Relaxed point defects in HfZrSeS5 (Pm)

Each is one defect in a periodic cell, named by the atoms that it adds and removes. Nearby atoms may have rearranged, and its site needn't be the most stable one. Unless it was free, the lattice is the bulk crystal's, which may come from another functional.

One interstitial Se atom (Hf6S30Se7Zr6, charge +5, atomic moments summing to 0.7 μB), loosely relaxed in r2SCAN+rVV10:
49
Lattice="3.9629 0 9.0917 10.2614 0 -0.1079 0 10.9079 0" pbc="T T T"
Hf 10.319 7.288 0.044
Hf 5.212 3.633 0.13
Hf 10.311 3.63 0.099
Hf 0.078 0.02 0.175
Se 4.252 9.145 1.352
S 6.259 1.692 1.51
S 4.177 1.776 1.534
S 6.263 5.507 1.535
S 9.306 1.805 1.634
S 1.125 5.488 1.632
S 4.174 5.488 1.57
S 9.296 5.483 1.579
S 9.281 9.105 1.56
S 1.132 1.806 1.705
S 1.105 9.099 1.692
S 6.065 9.029 2.597
S 4.967 8.98 4.318
Se 10.598 4.008 4.411
Se 5.408 0.644 4.518
Se 5.467 3.702 4.546
Se 5.286 6.55 4.519
Se 10.432 6.64 4.461
Se 10.568 0.17 4.629
S 7.536 0.109 4.836
S 7.446 7.024 4.824
S 2.517 0.089 4.942
S 7.625 3.605 4.914
S 2.467 3.752 4.927
S 2.276 7.159 4.855
Zr 6.56 9.103 6.41
Zr 11.687 9.222 6.367
Zr 11.747 1.832 6.455
Zr 6.562 1.871 6.575
Zr 6.53 5.386 6.621
Zr 11.717 5.478 6.623
S 9.154 9.034 7.098
S 9.173 1.988 7.196
S 9.128 5.331 7.274
S 4.015 9.096 7.318
S 4.009 1.853 7.414
S 3.99 5.441 7.434
S 11.716 3.593 8.323
S 6.573 7.322 8.278
S 11.669 7.421 8.293
S 6.587 10.863 8.269
S 11.709 10.89 8.274
S 6.578 3.609 8.421
Hf 9.161 0.189 8.857
Hf 9.153 7.109 8.953

One interstitial Se atom (Hf6S30Se7Zr6, charge -1, atomic moments summing to 0.7 μB), loosely relaxed in r2SCAN+rVV10:
49
Lattice="3.9629 0 9.0917 10.2614 0 -0.1079 0 10.9079 0" pbc="T T T"
Hf 5.259 3.632 0.047
Hf 0.094 3.628 0.148
Hf 5.307 7.237 0.076
Hf 0.068 7.276 0.146
Hf 10.307 10.863 0.07
Hf 5.1 10.788 0.262
S 3.613 8.709 1.133
S 9.303 1.838 1.603
S 4.152 2.033 1.618
S 4.257 5.441 1.622
S 6.326 5.369 1.621
S 9.34 5.451 1.612
S 1.139 9.027 1.624
S 9.217 9.075 1.564
S 1.123 1.774 1.695
S 6.202 1.76 1.683
S 1.159 5.437 1.672
Se 6.578 8.965 1.71
S 4.266 9.979 2.565
Se 10.635 0.004 4.628
Se 10.616 3.612 4.632
Se 10.618 7.278 4.619
Se 5.499 3.619 4.687
Se 5.481 7.297 4.681
Se 5.512 0.094 4.853
S 7.737 3.612 4.928
S 7.715 7.274 4.91
S 7.74 0.015 4.979
S 2.587 3.601 4.998
S 2.586 7.277 4.973
S 2.586 0.032 5.085
Zr 11.718 1.808 6.441
Zr 6.606 5.44 6.39
Zr 11.746 5.442 6.359
Zr 11.728 9.092 6.401
Zr 6.648 1.848 6.519
Zr 6.622 9.082 6.455
S 9.192 5.435 7.309
S 9.184 9.073 7.347
S 9.177 1.749 7.422
S 4.042 1.811 7.44
S 4.045 5.431 7.392
S 4.036 9.082 7.397
S 6.574 7.207 8.238
S 11.771 7.244 8.224
S 6.57 0.014 8.326
S 11.758 3.646 8.261
S 6.61 3.684 8.318
S 11.707 10.891 8.282

One interstitial Se atom (Hf6S30Se7Zr6, charge -3, atomic moments summing to 0.7 μB), loosely relaxed in r2SCAN+rVV10:
49
Lattice="3.9629 0 9.0917 10.2614 0 -0.1079 0 10.9079 0" pbc="T T T"
Hf 0.124 3.604 0.149
Hf 5.204 3.614 0.139
Hf 5.148 10.845 0.139
Hf 5.115 7.3 0.2
Hf 0.231 10.869 0.198
Hf 10.229 7.427 0.333
S 8.748 9.471 1.13
S 1.478 9.253 1.536
S 9.398 1.766 1.607
S 9.282 5.152 1.639
S 3.942 9.108 1.64
S 4.189 1.792 1.712
S 6.269 1.779 1.653
S 1.204 1.891 1.738
S 4.146 5.393 1.729
S 6.227 5.452 1.697
S 6.151 9.089 1.651
S 1.063 5.488 1.807
Se 9.241 8.094 2.714
Se 10.612 10.813 4.633
Se 5.455 3.63 4.719
Se 10.624 3.613 4.687
Se 5.463 10.871 4.71
Se 5.224 7.235 4.875
S 7.693 10.855 4.948
S 2.596 3.619 5.049
S 7.692 3.65 4.979
Se 10.433 7.128 5.046
S 2.574 10.864 5.018
S 2.672 7.22 5.067
S 7.674 7.182 5.125
Zr 6.606 1.802 6.437
Zr 11.719 1.775 6.396
Zr 11.739 9.002 6.428
Zr 11.777 5.43 6.501
Zr 6.531 5.465 6.53
Zr 6.549 9.007 6.482
S 4.047 1.798 7.415
S 9.163 1.809 7.381
S 9.126 9.049 7.406
S 9.144 5.425 7.472
S 4.03 9.077 7.465
S 4.02 5.507 7.576
S 11.656 0.012 8.204
S 6.652 0.032 8.262
S 11.723 3.56 8.309
S 6.616 3.587 8.351
S 6.549 7.238 8.404
S 11.692 7.231 8.358

One interstitial S atom (Hf6S31Se6Zr6, charge +2), loosely relaxed in r2SCAN+rVV10:
49
Lattice="3.9629 0 9.0917 10.2614 0 -0.1079 0 10.9079 0" pbc="T T T"
Hf 5.171 0.032 0.147
Hf 5.164 3.611 0.119
Hf 10.246 3.654 0.101
Hf 5.176 7.254 0.123
Hf 10.215 0.045 0.211
Hf 10.233 7.273 0.171
S 6.251 5.394 1.602
S 6.235 9.089 1.599
S 4.153 1.836 1.729
S 6.238 1.826 1.651
S 9.225 1.886 1.717
S 4.171 5.461 1.717
S 9.237 5.453 1.698
S 4.15 9.094 1.681
S 9.227 9.101 1.749
S 1.046 1.871 1.778
S 1.058 5.448 1.752
S 1.048 9.097 1.782
Se 5.71 7.049 4.107
Se 5.5 0.152 4.38
Se 10.512 0.012 4.678
Se 5.395 3.577 4.72
Se 10.536 3.635 4.668
Se 10.492 7.274 4.691
S 4.787 8.904 4.947
S 2.467 0.033 5.014
S 2.501 3.628 5.045
S 7.624 3.616 5.036
S 2.442 7.207 4.992
S 7.592 0 5.107
S 7.634 7.234 5.18
Zr 11.65 1.826 6.431
Zr 11.639 5.447 6.42
Zr 11.642 9.089 6.414
Zr 6.508 1.855 6.593
Zr 6.501 5.385 6.565
Zr 6.516 9.119 6.865
S 9.08 1.81 7.393
S 9.078 5.435 7.401
S 3.974 5.501 7.446
S 9.092 9.099 7.41
S 3.968 1.804 7.482
S 3.926 9.145 7.6
S 11.65 0.007 8.308
S 11.663 3.638 8.301
S 11.656 7.273 8.295
S 6.532 3.639 8.429
S 6.51 0.084 8.498
S 6.511 7.209 8.459

One interstitial S atom (Hf6S31Se6Zr6, charge +4), loosely relaxed in r2SCAN+rVV10:
49
Lattice="3.9629 0 9.0917 10.2614 0 -0.1079 0 10.9079 0" pbc="T T T"
Hf 10.209 0.157 -0.042
Hf 10.237 7.224 0.104
Hf 5.06 0.039 0.196
Hf 5.047 3.543 0.244
Hf 10.224 3.63 0.159
Hf 5.1 7.271 0.232
S 9.313 9.179 1.569
S 1.019 1.722 1.736
S 9.205 1.842 1.673
S 9.199 5.502 1.678
S 4.038 1.789 1.805
S 6.125 1.775 1.753
S 1.016 5.368 1.783
S 6.139 5.407 1.779
S 4.08 5.479 1.83
S 4.091 9.086 1.796
S 6.157 9.099 1.757
S 1.036 8.801 2.139
Se 7.06 7.228 3.694
Se 10.604 7.738 4.028
Se 10.466 0.174 4.721
Se 5.351 3.686 4.838
Se 10.467 3.831 4.787
Se 5.358 10.893 4.806
S 5.246 7.304 4.895
S 12.474 7.171 4.981
S 7.591 10.844 5.031
S 2.432 10.901 5.047
S 2.421 3.633 5.115
S 7.584 3.636 5.055
S 8.247 7.175 5.529
Zr 11.604 9.156 6.446
Zr 6.474 1.798 6.515
Zr 11.585 1.826 6.477
Zr 6.488 5.411 6.619
Zr 6.491 9.094 6.568
Zr 11.605 5.312 6.702
S 3.902 1.9 7.422
S 9.016 1.81 7.46
S 9.068 5.401 7.548
S 3.915 5.461 7.479
S 3.932 9.065 7.459
S 9.079 9.096 7.474
S 6.468 3.613 8.437
S 11.604 7.307 8.36
S 6.451 10.861 8.447
S 11.606 10.905 8.359
S 11.597 3.552 8.466
S 6.498 7.286 8.457

One interstitial S atom (Hf6S31Se6Zr6, charge -2), loosely relaxed in r2SCAN+rVV10:
49
Lattice="3.9629 0 9.0917 10.2614 0 -0.1079 0 10.9079 0" pbc="T T T"
Hf 5.29 3.651 0.048
Hf 10.302 7.277 0.028
Hf 0.113 3.622 0.138
Hf 10.283 10.844 0.074
Hf 5.346 7.311 0.154
Hf 5.064 10.731 0.337
S 3.565 8.671 1.23
S 6.534 8.961 1.485
S 9.141 9.065 1.545
S 9.317 1.852 1.609
S 6.353 5.366 1.649
S 9.347 5.441 1.611
S 4.285 5.465 1.627
S 1.036 9.015 1.64
S 6.231 1.729 1.683
S 1.138 1.759 1.675
S 4.201 2.135 1.668
S 1.165 5.435 1.659
S 3.884 10.2 2.472
Se 10.613 3.599 4.63
Se 5.503 7.287 4.643
Se 10.623 7.272 4.613
Se 10.674 10.904 4.622
Se 5.519 3.591 4.694
Se 5.605 0.017 4.751
S 7.728 7.273 4.905
S 2.589 3.597 4.991
S 7.753 3.603 4.952
S 2.592 7.284 4.956
S 7.816 0.02 5.053
S 2.615 0.061 5.137
Zr 11.752 5.44 6.346
Zr 6.619 5.44 6.399
Zr 11.741 9.094 6.412
Zr 6.66 1.809 6.523
Zr 11.72 1.805 6.458
Zr 6.638 9.069 6.459
S 9.205 5.461 7.329
S 4.056 1.802 7.436
S 4.056 5.42 7.379
S 4.041 9.078 7.385
S 9.178 9.069 7.37
S 9.18 1.737 7.46
S 6.563 7.195 8.241
S 11.789 7.222 8.19
S 6.625 3.669 8.316
S 11.776 3.654 8.26
S 6.559 10.891 8.342
S 11.731 10.898 8.274

One interstitial S atom (Hf6S31Se6Zr6, charge -4), loosely relaxed in r2SCAN+rVV10:
49
Lattice="3.9629 0 9.0917 10.2614 0 -0.1079 0 10.9079 0" pbc="T T T"
Hf 0.133 3.603 0.15
Hf 5.197 3.625 0.14
Hf 5.148 10.847 0.134
Hf 5.11 7.298 0.195
Hf 0.222 10.845 0.224
Hf 10.22 7.42 0.328
S 8.74 9.444 1.211
S 9.389 1.762 1.599
S 1.457 9.233 1.554
S 4.175 1.787 1.702
S 6.258 1.792 1.662
S 9.293 5.125 1.653
S 4.133 5.392 1.73
S 6.215 5.462 1.712
S 3.968 9.103 1.657
S 6.149 9.099 1.66
S 1.198 1.886 1.756
S 1.069 5.497 1.819
S 9.203 8.016 2.534
Se 10.562 3.634 4.746
Se 10.598 10.836 4.653
Se 5.454 10.875 4.72
Se 5.39 3.641 4.776
Se 5.22 7.231 4.886
S 7.694 10.852 4.926
S 7.709 3.645 4.953
Se 10.405 7.164 5.03
S 2.572 10.869 5.01
S 2.624 3.614 5.051
S 2.729 7.227 5.101
S 7.713 7.185 5.066
Zr 6.61 1.812 6.433
Zr 11.727 1.797 6.399
Zr 11.747 8.984 6.401
Zr 6.56 5.476 6.5
Zr 11.785 5.46 6.452
Zr 6.564 8.99 6.464
S 4.053 1.788 7.435
S 9.166 1.813 7.392
S 9.128 9.046 7.416
S 9.144 5.437 7.484
S 4.035 9.078 7.478
S 4.039 5.503 7.583
S 11.675 0.004 8.217
S 6.648 0.021 8.256
S 6.621 3.59 8.347
S 11.729 3.585 8.305
S 6.567 7.246 8.393
S 11.697 7.234 8.354

One interstitial S atom (Hf6S31Se6Zr6, charge +1, atomic moments summing to 0.7 μB), loosely relaxed in r2SCAN+rVV10:
49
Lattice="3.9629 0 9.0917 10.2614 0 -0.1079 0 10.9079 0" pbc="T T T"
Hf 5.16 0.012 0.149
Hf 5.152 3.593 0.125
Hf 10.251 3.671 0.121
Hf 5.154 7.275 0.102
Hf 10.25 7.308 0.134
Hf 10.229 0.04 0.176
S 6.258 5.389 1.523
S 4.109 9.091 1.642
S 4.138 1.821 1.729
S 6.22 1.818 1.675
S 9.228 1.876 1.708
S 1.075 5.486 1.734
S 4.187 5.471 1.722
S 9.255 5.492 1.706
S 6.193 9.076 1.659
S 9.216 9.113 1.716
S 1.047 1.869 1.777
S 1.037 9.111 1.789
Se 5.727 6.76 4.18
Se 10.531 0.031 4.688
Se 5.443 0.331 4.651
Se 10.529 3.641 4.696
Se 10.479 7.257 4.707
Se 5.385 3.616 4.81
S 4.845 8.681 4.778
S 2.493 0.011 5.041
S 7.615 3.621 5.036
S 2.431 7.227 5.011
S 7.606 10.892 5.036
S 2.495 3.637 5.054
S 7.657 7.218 5.156
Zr 11.632 5.456 6.442
Zr 11.642 9.093 6.424
Zr 11.66 1.824 6.45
Zr 6.541 1.848 6.609
Zr 6.524 5.416 6.601
Zr 6.486 9.181 6.659
S 9.1 1.808 7.404
S 9.082 5.426 7.414
S 9.093 9.104 7.392
S 3.966 1.836 7.504
S 3.967 5.503 7.46
S 3.927 9.16 7.554
S 11.649 0.007 8.323
S 11.667 3.636 8.313
S 11.654 7.288 8.303
S 6.503 7.294 8.404
S 6.513 0.057 8.462
S 6.528 3.65 8.45

One interstitial S atom (Hf6S31Se6Zr6, charge +3, atomic moments summing to 0.7 μB), loosely relaxed in r2SCAN+rVV10:
49
Lattice="3.9629 0 9.0917 10.2614 0 -0.1079 0 10.9079 0" pbc="T T T"
Hf 10.216 0.149 -0.051
Hf 10.224 3.63 0.148
Hf 10.234 7.224 0.106
Hf 5.06 0.033 0.219
Hf 5.084 7.274 0.242
Hf 5.029 3.571 0.26
S 9.308 9.182 1.569
S 1.025 1.719 1.725
S 9.211 1.84 1.668
S 6.13 5.375 1.711
S 9.197 5.494 1.674
S 6.148 9.129 1.699
S 4.033 1.798 1.824
S 6.12 1.785 1.765
S 1.015 5.363 1.777
S 4.06 5.478 1.82
S 4.075 9.103 1.795
S 1.025 8.788 2.143
Se 7.08 7.243 3.731
Se 10.573 7.731 4.06
Se 10.469 0.173 4.708
Se 5.365 3.686 4.825
Se 10.469 3.832 4.779
Se 5.374 10.891 4.793
S 12.461 7.168 4.987
S 5.258 7.294 4.974
S 2.435 10.892 5.046
S 7.606 10.855 5.024
S 2.423 3.633 5.111
S 7.595 3.634 5.05
S 8.249 7.168 5.574
Zr 6.487 1.797 6.513
Zr 11.585 1.823 6.473
Zr 6.519 9.086 6.549
Zr 11.595 9.157 6.453
Zr 6.501 5.422 6.6
Zr 11.597 5.302 6.708
S 3.907 1.895 7.413
S 9.027 1.814 7.467
S 3.91 5.459 7.48
S 3.931 9.061 7.462
S 9.078 9.122 7.495
S 9.067 5.394 7.559
S 11.62 0.006 8.354
S 6.459 3.611 8.422
S 11.599 7.307 8.359
S 6.451 10.862 8.435
S 11.603 3.538 8.456
S 6.491 7.287 8.46

One interstitial S atom (Hf6S31Se6Zr6, charge -1, atomic moments summing to 0.7 μB), relaxed in r2SCAN+rVV10:
49
Lattice="3.9629 0 9.0917 10.2614 0 -0.1079 0 10.9079 0" pbc="T T T"
Hf 10.32 7.286 0.042
Hf 5.26 3.624 0.059
Hf 5.293 7.248 0.086
Hf 10.305 10.878 0.066
Hf 0.094 3.637 0.15
Hf 5.124 10.756 0.257
S 3.601 8.698 1.17
S 6.513 8.944 1.525
S 9.301 1.847 1.6
S 4.159 1.99 1.621
S 4.256 5.426 1.633
S 6.327 5.381 1.623
S 9.337 5.46 1.615
S 9.22 9.101 1.581
S 6.212 1.744 1.687
S 1.121 1.788 1.698
S 1.156 5.452 1.672
S 1.083 9.051 1.664
S 4.388 9.919 2.572
Se 10.624 0.009 4.633
Se 10.615 3.613 4.633
Se 10.618 7.275 4.623
Se 5.505 3.626 4.694
Se 5.487 7.299 4.671
Se 5.508 0.112 4.872
S 7.741 3.614 4.937
S 7.717 7.273 4.91
S 7.734 0.014 4.978
S 2.587 3.602 4.996
S 2.587 7.276 4.974
S 2.579 0.025 5.061
Zr 11.72 1.808 6.435
Zr 6.609 5.447 6.397
Zr 11.745 5.44 6.362
Zr 11.727 9.092 6.398
Zr 6.656 1.852 6.531
Zr 6.62 9.084 6.454
S 9.191 5.431 7.319
S 9.177 9.064 7.336
S 9.183 1.747 7.427
S 4.045 1.82 7.439
S 4.045 5.44 7.396
S 4.035 9.089 7.401
S 6.566 7.216 8.246
S 11.77 7.246 8.22
S 6.575 0.006 8.333
S 11.758 3.643 8.262
S 6.613 3.688 8.326
S 11.712 10.893 8.274

One interstitial S atom (Hf6S31Se6Zr6, charge -3, atomic moments summing to 0.7 μB), loosely relaxed in r2SCAN+rVV10:
49
Lattice="3.9629 0 9.0917 10.2614 0 -0.1079 0 10.9079 0" pbc="T T T"
Hf 0.127 3.603 0.15
Hf 5.208 3.62 0.138
Hf 5.15 10.849 0.142
Hf 5.123 7.299 0.194
Hf 0.211 10.845 0.231
Hf 10.21 7.423 0.335
S 8.729 9.451 1.218
S 9.388 1.767 1.607
S 1.447 9.23 1.557
S 4.184 1.794 1.707
S 6.264 1.787 1.66
S 1.195 1.886 1.75
S 9.29 5.127 1.655
S 4.15 5.393 1.726
S 6.232 5.459 1.696
S 3.969 9.096 1.652
S 6.153 9.098 1.657
S 1.066 5.499 1.808
S 9.18 8.017 2.536
Se 10.605 10.829 4.642
Se 5.454 3.632 4.731
Se 10.621 3.621 4.695
Se 5.462 10.874 4.717
Se 5.253 7.241 4.872
S 7.693 10.86 4.947
S 7.694 3.641 4.979
Se 10.448 7.167 4.985
S 2.569 10.864 5.017
S 2.595 3.618 5.059
S 2.67 7.225 5.076
S 7.71 7.193 5.095
Zr 6.602 1.8 6.449
Zr 11.721 1.777 6.409
Zr 11.737 9.009 6.427
Zr 6.551 5.475 6.519
Zr 11.767 5.451 6.488
Zr 6.562 9.011 6.479
S 4.047 1.786 7.43
S 9.163 1.808 7.388
S 9.134 9.056 7.406
S 9.151 5.43 7.462
S 4.026 9.077 7.476
S 4.023 5.506 7.572
S 11.671 0.008 8.231
S 6.643 0.018 8.272
S 6.617 3.597 8.349
S 11.723 3.573 8.307
S 6.567 7.244 8.393
S 11.686 7.241 8.358

Hf in place of one Se atom (Hf7S30Se5Zr6, charge +2), loosely relaxed in r2SCAN+rVV10:
48
Lattice="3.9629 0 9.0917 10.2614 0 -0.1079 0 10.9079 0" pbc="T T T"
Hf 10.303 0.001 0.031
Hf 0.084 3.691 0.143
Hf 0.08 7.219 0.143
Hf 5.153 3.635 0.179
Hf 5.151 7.268 0.178
Hf 5.163 10.906 0.19
S 4.11 1.821 1.712
S 6.189 1.814 1.744
S 9.191 1.806 1.707
S 6.212 5.447 1.7
S 1.166 5.456 1.688
S 4.132 5.455 1.728
S 9.347 5.459 1.651
S 4.112 9.093 1.716
S 6.191 9.075 1.737
S 9.192 9.117 1.708
S 1.052 1.765 1.873
S 1.053 9.142 1.868
Hf 9.967 0.008 3.36
Se 10.556 3.541 4.723
Se 5.451 3.632 4.747
Se 5.452 7.285 4.748
Se 10.557 7.35 4.731
S 8.171 10.904 4.89
S 11.952 10.902 4.858
Se 5.232 0.007 4.956
S 7.682 3.658 4.952
S 7.682 7.247 4.953
S 2.526 3.593 5.083
S 2.528 7.303 5.086
Zr 6.626 1.756 6.374
Zr 11.668 5.449 6.448
Zr 6.628 9.158 6.372
Zr 6.583 5.456 6.488
Zr 11.691 1.872 6.589
Zr 11.688 9.021 6.591
S 9.17 1.808 7.426
S 9.137 5.45 7.426
S 4.002 5.453 7.434
S 9.167 9.094 7.426
S 4.006 1.797 7.469
S 4 9.113 7.469
S 6.599 0.001 8.338
S 6.551 3.584 8.332
S 6.551 7.328 8.329
S 11.722 3.692 8.386
S 11.718 7.205 8.389
S 11.71 10.905 8.388

Hf in place of one Se atom (Hf7S30Se5Zr6, charge +4), loosely relaxed in r2SCAN+rVV10:
48
Lattice="3.9629 0 9.0917 10.2614 0 -0.1079 0 10.9079 0" pbc="T T T"
Hf 0.024 0 0.02
Hf 0.068 3.741 0.131
Hf 0.071 7.18 0.139
Hf 5.157 3.653 0.212
Hf 5.156 7.251 0.211
Hf 5.165 10.904 0.192
S 6.217 1.805 1.71
S 9.171 1.804 1.712
S 1.147 5.439 1.702
S 6.219 5.442 1.734
S 9.322 5.478 1.656
S 4.127 9.105 1.743
S 6.209 9.073 1.718
S 9.159 9.17 1.72
S 1.045 1.668 1.824
S 4.136 1.818 1.75
S 4.137 5.46 1.768
S 1.033 9.209 1.83
Hf 10.037 0.027 3.304
Se 5.709 0 4.648
Se 10.532 3.531 4.697
Se 10.54 7.346 4.71
Se 5.46 3.625 4.776
Se 5.462 7.288 4.777
S 7.926 0 4.928
S 11.852 10.898 4.863
S 7.692 3.647 4.991
S 7.695 7.255 4.989
S 2.504 3.594 5.068
S 2.513 7.297 5.071
Zr 11.646 5.451 6.426
Zr 6.633 1.842 6.494
Zr 6.59 5.455 6.494
Zr 6.64 9.064 6.495
Zr 11.665 1.932 6.607
Zr 11.671 8.958 6.611
S 4.008 1.845 7.431
S 9.157 1.82 7.437
S 9.132 5.45 7.443
S 3.995 5.459 7.416
S 4.005 9.063 7.427
S 9.159 9.081 7.436
S 6.58 10.907 8.346
S 11.707 10.904 8.338
S 6.546 3.621 8.393
S 11.714 3.714 8.393
S 11.714 7.182 8.4
S 6.548 7.288 8.393

Hf in place of one Se atom (Hf7S30Se5Zr6, charge -2), loosely relaxed in r2SCAN+rVV10:
48
Lattice="3.9629 0 9.0917 10.2614 0 -0.1079 0 10.9079 0" pbc="T T T"
Hf 10.327 3.673 0.063
Hf 10.265 10.838 0.107
Hf 5.154 3.633 0.152
Hf 5.152 7.328 0.209
Hf 5.167 10.868 0.195
Hf 10.313 7.452 0.271
S 8.84 9.101 1.595
S 4.106 1.815 1.697
S 6.184 1.826 1.727
S 4.114 5.441 1.717
S 6.192 5.446 1.709
S 9.336 5.437 1.706
S 1.144 5.469 1.748
S 4.066 9.103 1.691
S 6.254 9.093 1.691
S 9.218 1.763 1.788
S 1.352 9.217 1.755
S 1.052 1.761 1.878
Hf 10.033 10.649 3.168
Se 10.584 3.614 4.714
Se 5.448 7.279 4.743
Se 10.574 7.366 4.712
Se 5.436 3.655 4.754
Se 5.19 0.008 4.941
S 7.677 7.201 4.936
S 8.278 10.812 4.882
S 11.946 10.873 4.86
S 7.672 3.67 4.95
S 2.548 3.645 5.097
S 2.533 7.277 5.082
Zr 6.622 1.712 6.318
Zr 6.646 9.181 6.326
Zr 11.706 1.878 6.538
Zr 6.555 5.474 6.544
Zr 11.683 5.469 6.508
Zr 11.718 9.014 6.594
S 9.172 1.807 7.416
S 9.132 5.459 7.442
S 9.173 9.087 7.416
S 3.989 1.812 7.488
S 3.999 9.059 7.476
S 4.002 5.522 7.556
S 6.613 0.017 8.28
S 6.556 3.565 8.322
S 6.581 7.349 8.316
S 11.679 0.032 8.355
S 11.714 3.672 8.403
S 11.683 7.228 8.41

Hf in place of one Se atom (Hf7S30Se5Zr6, charge -4, atomic moments summing to 1.3 μB), loosely relaxed in r2SCAN+rVV10:
48
Lattice="3.9629 0 9.0917 10.2614 0 -0.1079 0 10.9079 0" pbc="T T T"
Hf 10.327 10.905 0.078
Hf 10.256 3.488 0.228
Hf 10.255 7.422 0.235
Hf 5.069 0.002 0.335
Hf 5.068 3.554 0.27
Hf 5.073 7.347 0.263
S 6.251 1.832 1.617
S 1.563 9.116 1.645
S 6.245 9.069 1.624
S 1.562 1.798 1.653
S 3.818 1.821 1.725
S 6.168 5.45 1.718
S 9.202 5.455 1.693
S 3.842 9.086 1.724
S 9.182 1.63 1.757
S 1.007 5.453 1.798
S 4.093 5.454 1.82
S 9.169 9.277 1.752
Hf 10.766 10.905 3.052
Se 10.462 3.641 4.696
Se 10.453 7.255 4.704
Se 6.098 0.002 4.796
Se 5.323 3.615 4.797
Se 5.317 7.281 4.805
S 2.495 10.905 4.793
S 7.555 3.62 5.033
S 7.55 7.298 5.037
S 2.413 3.657 5.093
S 2.406 7.261 5.103
S 9.699 0.004 5.213
Zr 11.51 1.662 6.336
Zr 11.496 9.253 6.336
Zr 6.457 1.826 6.57
Zr 11.59 5.448 6.578
Zr 6.443 5.45 6.565
Zr 6.445 9.08 6.574
S 3.923 1.825 7.46
S 8.98 1.832 7.492
S 9.029 5.448 7.514
S 3.918 9.076 7.464
S 8.975 9.078 7.492
S 3.899 5.452 7.629
S 11.612 3.543 8.311
S 11.603 7.362 8.307
S 11.584 10.906 8.272
S 6.527 0.004 8.362
S 6.454 3.682 8.428
S 6.459 7.226 8.429

Hf in place of one Se atom (Hf7S30Se5Zr6, charge +3, atomic moments summing to 0.6 μB), loosely relaxed in r2SCAN+rVV10:
48
Lattice="3.9629 0 9.0917 10.2614 0 -0.1079 0 10.9079 0" pbc="T T T"
Hf 10.28 0.002 0.046
Hf 0.066 3.71 0.123
Hf 0.064 7.206 0.128
Hf 5.16 3.654 0.2
Hf 5.159 7.25 0.201
Hf 5.171 10.906 0.184
S 9.323 5.464 1.643
S 4.123 1.819 1.725
S 6.204 1.812 1.728
S 9.173 1.874 1.686
S 6.218 5.444 1.733
S 1.138 5.451 1.694
S 4.12 9.1 1.721
S 6.201 9.071 1.732
S 9.168 9.063 1.687
S 4.136 5.457 1.762
S 1.028 1.759 1.872
S 1.023 9.144 1.871
Hf 9.975 0.013 3.235
Se 5.649 0.002 4.71
Se 10.554 3.561 4.713
Se 10.558 7.331 4.724
Se 5.466 3.63 4.76
Se 5.467 7.283 4.762
S 7.898 0 4.904
S 11.802 10.897 4.865
S 7.698 3.655 4.986
S 7.699 7.248 4.985
S 2.527 3.592 5.063
S 2.532 7.302 5.068
Zr 11.67 5.449 6.426
Zr 6.636 1.854 6.498
Zr 6.587 5.454 6.496
Zr 6.641 9.055 6.498
Zr 11.702 1.918 6.595
Zr 11.707 8.975 6.601
S 4.015 1.811 7.434
S 9.169 1.82 7.432
S 9.136 5.45 7.436
S 4 5.458 7.415
S 4.015 9.1 7.434
S 9.17 9.08 7.432
S 6.591 0 8.349
S 6.555 3.626 8.389
S 11.706 3.709 8.381
S 11.705 7.186 8.386
S 6.556 7.282 8.389
S 11.715 10.905 8.358

Hf in place of one Se atom (Hf7S30Se5Zr6, charge +1, atomic moments summing to 0.6 μB), loosely relaxed in r2SCAN+rVV10:
48
Lattice="3.9629 0 9.0917 10.2614 0 -0.1079 0 10.9079 0" pbc="T T T"
Hf 10.295 10.906 0.088
Hf 5.147 3.635 0.172
Hf 0.074 3.668 0.151
Hf 0.071 7.244 0.16
Hf 5.146 7.268 0.172
Hf 5.163 10.907 0.175
S 4.106 1.818 1.7
S 6.185 1.816 1.736
S 9.206 1.839 1.725
S 6.197 5.446 1.704
S 1.154 5.455 1.696
S 4.117 5.455 1.721
S 9.344 5.453 1.662
S 4.111 9.094 1.705
S 6.189 9.075 1.73
S 9.214 9.07 1.725
S 1.053 1.793 1.886
S 1.059 9.118 1.878
Hf 9.994 0.001 3.323
Se 5.447 3.641 4.739
Se 10.565 3.569 4.725
Se 5.448 7.274 4.738
Se 10.566 7.34 4.739
Se 5.208 0.002 4.946
S 8.215 -0.001 4.905
S 7.677 3.667 4.945
S 7.679 7.24 4.944
S 11.954 10.902 4.857
S 2.534 3.606 5.085
S 2.536 7.292 5.089
Zr 6.618 1.742 6.347
Zr 6.622 9.169 6.347
Zr 11.68 5.448 6.461
Zr 6.572 5.456 6.499
Zr 11.708 1.877 6.582
Zr 11.712 9.017 6.592
S 9.171 1.811 7.422
S 9.133 5.449 7.424
S 9.171 9.09 7.422
S 3.997 1.8 7.47
S 3.998 5.458 7.451
S 3.999 9.102 7.472
S 6.596 0.002 8.327
S 6.553 3.577 8.323
S 6.555 7.333 8.323
S 11.707 0.001 8.391
S 11.707 3.694 8.39
S 11.701 7.21 8.396

Hf in place of one Se atom (Hf7S30Se5Zr6, charge -1, atomic moments summing to 0.6 μB), loosely relaxed in r2SCAN+rVV10:
48
Lattice="3.9629 0 9.0917 10.2614 0 -0.1079 0 10.9079 0" pbc="T T T"
Hf 10.28 10.828 0.087
Hf 5.154 3.633 0.157
Hf 0.071 3.709 0.156
Hf 5.147 7.32 0.208
Hf 5.163 10.865 0.199
Hf 10.322 7.437 0.271
S 8.836 9.115 1.57
S 4.109 1.815 1.699
S 6.187 1.824 1.726
S 4.118 5.439 1.717
S 6.196 5.447 1.707
S 9.337 5.44 1.712
S 1.15 5.47 1.75
S 4.069 9.097 1.699
S 6.241 9.086 1.693
S 9.206 1.743 1.778
S 1.359 9.231 1.752
S 1.045 1.759 1.865
Hf 10.005 10.637 3.174
Se 10.588 3.602 4.731
Se 5.451 7.283 4.741
Se 10.568 7.368 4.725
Se 5.443 3.652 4.756
S 7.679 7.2 4.945
S 8.245 10.79 4.865
S 11.922 10.884 4.857
Se 5.194 0.021 4.956
S 7.678 3.665 4.956
S 2.556 3.636 5.105
S 2.533 7.292 5.091
Zr 6.628 1.72 6.33
Zr 6.643 9.176 6.331
Zr 6.562 5.47 6.537
Zr 11.687 5.469 6.497
Zr 11.716 1.87 6.551
Zr 11.712 9.033 6.591
S 9.178 1.806 7.413
S 9.136 5.458 7.439
S 9.173 9.087 7.415
S 3.991 1.815 7.505
S 4.004 5.534 7.543
S 3.999 9.067 7.472
S 6.619 0.01 8.283
S 6.555 3.569 8.325
S 6.575 7.347 8.319
S 11.687 0.027 8.355
S 11.716 3.681 8.399
S 11.686 7.223 8.396
